Relaxed structures from a DFT study of B on C's site next to B on C's site in SiC (P63mc); 4H polytype, on the quasi-cubic site of C and the quasi-cubic site of C

They can include metastable forms, forms that only their symmetry keeps from distorting, and reference structures, such as a clean host or a free molecule. Many lattices were held, and may come from another functional. Learned potentials proposed many of the starting structures, and made any amorphous part.

A supercell with the defect (2 B, 78 C and 80 Si atoms, charge -1, net moment 1 μB), relaxed in HSE06:
160
Lattice="-6.1558 10.6622 0 7.6948 -2.6655 -10.0772 -12.3116 -5.3311 0" pbc="T T T"
Si -0.005 -5.334 -10.073
Si -7.698 2.667 -10.074
B -3.068 -5.378 -8.204
C -6.214 -5.302 -8.185
C -7.702 -2.66 -8.189
C -4.636 -2.652 -8.186
C -1.544 -2.669 -8.186
C 1.524 -2.666 -8.186
C 4.584 -2.654 -8.189
C -9.214 -0.016 -8.187
C -6.146 -0.008 -8.187
C -3.077 -0.003 -8.188
C -0.007 0.002 -8.19
C 3.056 0.007 -8.189
C -7.627 2.63 -8.184
B -10.732 2.678 -8.208
C -4.593 2.662 -8.187
C -1.533 2.668 -8.19
C 1.536 2.675 -8.189
C -6.121 5.324 -8.182
C -3.066 5.334 -8.189
C 0.002 5.339 -8.19
Si -0.011 -3.567 -7.557
Si -6.174 -3.541 -7.555
Si -7.691 -0.892 -7.56
Si -4.62 -0.89 -7.56
Si -1.543 -0.893 -7.561
Si 1.526 -0.889 -7.563
Si 4.589 -0.88 -7.559
Si -6.126 1.763 -7.558
Si -3.068 1.775 -7.561
Si 0.002 1.781 -7.564
Si 3.071 1.784 -7.563
Si -4.599 4.441 -7.559
Si -1.532 4.448 -7.562
Si 1.545 4.459 -7.561
Si -3.091 7.111 -7.561
Si -4.708 -6.164 -7.484
Si -3.111 -3.542 -7.533
Si -9.179 1.77 -7.541
Si -7.654 4.403 -7.539
Si -0.033 7.131 -7.538
C -7.701 -6.218 -5.662
C -9.237 -3.551 -5.668
C -6.161 -3.551 -5.657
C -10.772 -0.879 -5.666
C -7.694 -0.889 -5.662
C -4.619 -0.891 -5.663
C -1.542 -0.89 -5.669
C 1.534 -0.889 -5.669
C -6.145 1.771 -5.658
C -3.076 1.774 -5.667
C 0 1.78 -5.671
C -4.611 4.441 -5.66
C -1.538 4.444 -5.668
C -6.161 7.103 -5.66
C -3.083 7.108 -5.665
C -3.085 -3.541 -5.639
C -12.329 1.776 -5.642
C -9.212 1.774 -5.633
C -7.677 4.427 -5.63
C -10.802 4.459 -5.604
Si -6.171 -5.323 -5.013
Si -7.696 -2.663 -5.04
Si -4.621 -2.663 -5.029
Si -1.543 -2.665 -5.038
Si -9.228 0.006 -5.034
Si -6.155 -0.001 -5.037
Si -3.08 -0.002 -5.045
Si -0.004 0.002 -5.05
Si 3.076 0.001 -5.049
Si -10.771 2.664 -5.042
Si -7.682 2.66 -5.02
Si -4.612 2.664 -5.039
Si -1.539 2.668 -5.05
Si 1.538 2.675 -5.05
Si -9.229 5.33 -5.041
Si -6.152 5.326 -5.031
Si -3.075 5.333 -5.041
Si -0.001 5.336 -5.04
Si -4.62 7.996 -5.045
Si -1.545 8 -5.032
C -9.227 -5.335 -3.169
C -10.774 -2.661 -3.167
C -7.695 -2.668 -3.154
C -12.312 0.001 -3.154
C -3.083 -0.002 -3.159
C -0.005 -0.001 -3.169
C -1.544 2.668 -3.169
C -3.076 5.332 -3.15
C -7.697 7.996 -3.153
C -4.614 7.996 -3.159
C -4.621 -2.665 -3.141
C -9.234 -0.001 -3.148
C -6.158 -0.003 -3.146
C -13.853 2.667 -3.144
C -10.772 2.662 -3.144
C -7.689 2.662 -3.132
C -4.616 2.665 -3.148
C -12.32 5.335 -3.13
C -9.231 5.33 -3.144
C -6.15 5.333 -3.141
Si -10.765 -4.447 -2.554
Si -7.7 -4.441 -2.513
Si -12.318 -1.776 -2.535
Si -9.23 -1.776 -2.529
Si -6.159 -1.779 -2.514
Si -3.077 -1.776 -2.52
Si -13.848 0.889 -2.519
Si -10.772 0.886 -2.518
Si -7.696 0.885 -2.512
Si -4.618 0.888 -2.519
Si -1.545 0.894 -2.537
Si -15.39 3.557 -2.52
Si -12.31 3.553 -2.516
Si -9.232 3.553 -2.517
Si -6.153 3.556 -2.514
Si -3.076 3.555 -2.521
Si -10.771 6.219 -2.516
Si -7.693 6.221 -2.517
Si -4.613 6.223 -2.518
Si -6.154 8.882 -2.534
C -10.751 -4.455 -0.695
C -12.325 -1.774 -0.655
C -1.551 0.899 -0.658
C -6.152 8.874 -0.654
C -9.221 -1.775 -0.649
C -6.155 -1.778 -0.62
C -13.849 0.888 -0.624
C -10.774 0.884 -0.621
C -7.698 0.886 -0.617
C -4.621 0.889 -0.623
C -15.385 3.554 -0.625
C -12.309 3.553 -0.62
C -9.234 3.554 -0.62
C -6.157 3.558 -0.619
C -3.081 3.556 -0.625
C -13.848 6.219 -0.62
C -10.768 6.221 -0.62
C -7.693 6.224 -0.621
C -4.613 6.224 -0.623
C -9.231 8.89 -0.624
Si -10.776 -2.684 -0.053
Si 0.011 0.01 -0.056
Si -12.314 -0.012 -0.002
Si -9.24 -0.014 0
Si -6.16 -0.003 0.001
Si -3.074 0.007 -0.004
Si -16.928 2.673 0
Si -13.851 2.664 0
Si -10.773 2.66 -0.001
Si -7.697 2.664 -0.002
Si -4.62 2.667 -0.002
Si -1.538 2.663 -0.004
Si -12.309 5.331 0
Si -9.231 5.332 -0.002
Si -6.155 5.337 -0.002
Si -3.078 5.332 -0.002
Si -10.769 7.999 -0.001
Si -7.686 8.008 -0.004
